Relaxed surfaces of YPd4CdHg (Cmmm)

Miller indices refer to the conventional cell with roughly a = 4.1 Å, b = 29.3 Å, c = 3.8 Å. A slab's termination, or an adsorbate's site, needn't be the most stable one. Unless it was free, the lattice is the bulk crystal's, which may come from another functional.

A (010) slab (2 Cd, 2 Hg, 8 Pd and 2 Y atoms), relaxed in RPBE:
14
Lattice="3.9932 0 0 0 4.3043 0 0 0 28.3767" pbc="T T F"
Hg 0 0 7.46
Pd 1.997 2.152 7.873
Cd 0 2.152 9.802
Pd 1.997 0 9.901
Pd 1.997 2.152 12.012
Y 0 0 12.161
Pd 1.997 0 14.188
Pd 0 2.152 14.188
Y 0 0 16.216
Pd 1.997 2.152 16.365
Pd 1.997 0 18.476
Cd 0 2.152 18.574
Pd 1.997 2.152 20.504
Hg 0 0 20.916

A (010) slab with O added as an adsorbate (8 Cd, 8 Hg, 1 O, 32 Pd and 8 Y atoms), relaxed in RPBE with the first 32 atoms held:
57
Lattice="0 8.6086 0 -7.9864 -4.3043 0 0 0 28.3767" pbc="T T F"
Hg -3.993 0 6.21
Hg 0 0 6.21
Hg -3.993 4.304 6.21
Hg 0 4.304 6.21
Pd -5.99 -2.152 6.623
Pd -5.99 2.152 6.623
Pd -1.997 2.152 6.623
Pd -1.997 6.456 6.623
Cd -3.993 -2.152 8.552
Cd -3.993 2.152 8.552
Cd 0 2.152 8.552
Cd 0 6.456 8.552
Pd -5.99 0 8.651
Pd -1.997 0 8.651
Pd -5.99 4.304 8.651
Pd -1.997 4.304 8.651
Pd -5.99 -2.152 10.762
Pd -5.99 2.152 10.762
Pd -1.997 2.152 10.762
Pd -1.997 6.456 10.762
Y -3.993 0 10.911
Y 0 0 10.911
Y -3.993 4.304 10.911
Y 0 4.304 10.911
Pd -3.993 -2.152 12.938
Pd -5.99 0 12.938
Pd -1.997 0 12.938
Pd -3.993 2.152 12.938
Pd 0 2.152 12.938
Pd -5.99 4.304 12.938
Pd -1.997 4.304 12.938
Pd 0 6.456 12.938
Y -7.98 -0.013 14.992
Y -3.993 0.006 14.985
Y -0.001 0.006 14.985
Y -4 4.292 14.992
Pd -5.986 -2.157 15.122
Pd -5.993 2.147 15.122
Pd -1.997 2.155 15.108
Pd -1.997 6.455 15.093
Pd -1.997 -0.01 17.197
Pd -1.997 4.298 17.195
Cd -3.991 -2.145 17.327
Pd -5.955 0.004 17.266
Pd -6.024 4.308 17.266
Cd -0.002 6.464 17.327
Cd -3.98 2.123 17.372
Cd -0.014 2.123 17.372
Pd -1.997 6.248 19.23
Pd -5.958 -2.109 19.265
Pd -6.022 2.195 19.265
Pd -1.997 2.368 19.273
Hg -7.899 0.009 19.693
Hg -4.081 4.314 19.693
Hg -3.978 -0.193 19.876
Hg -0.015 8.416 19.876
O -1.997 0.679 20.543
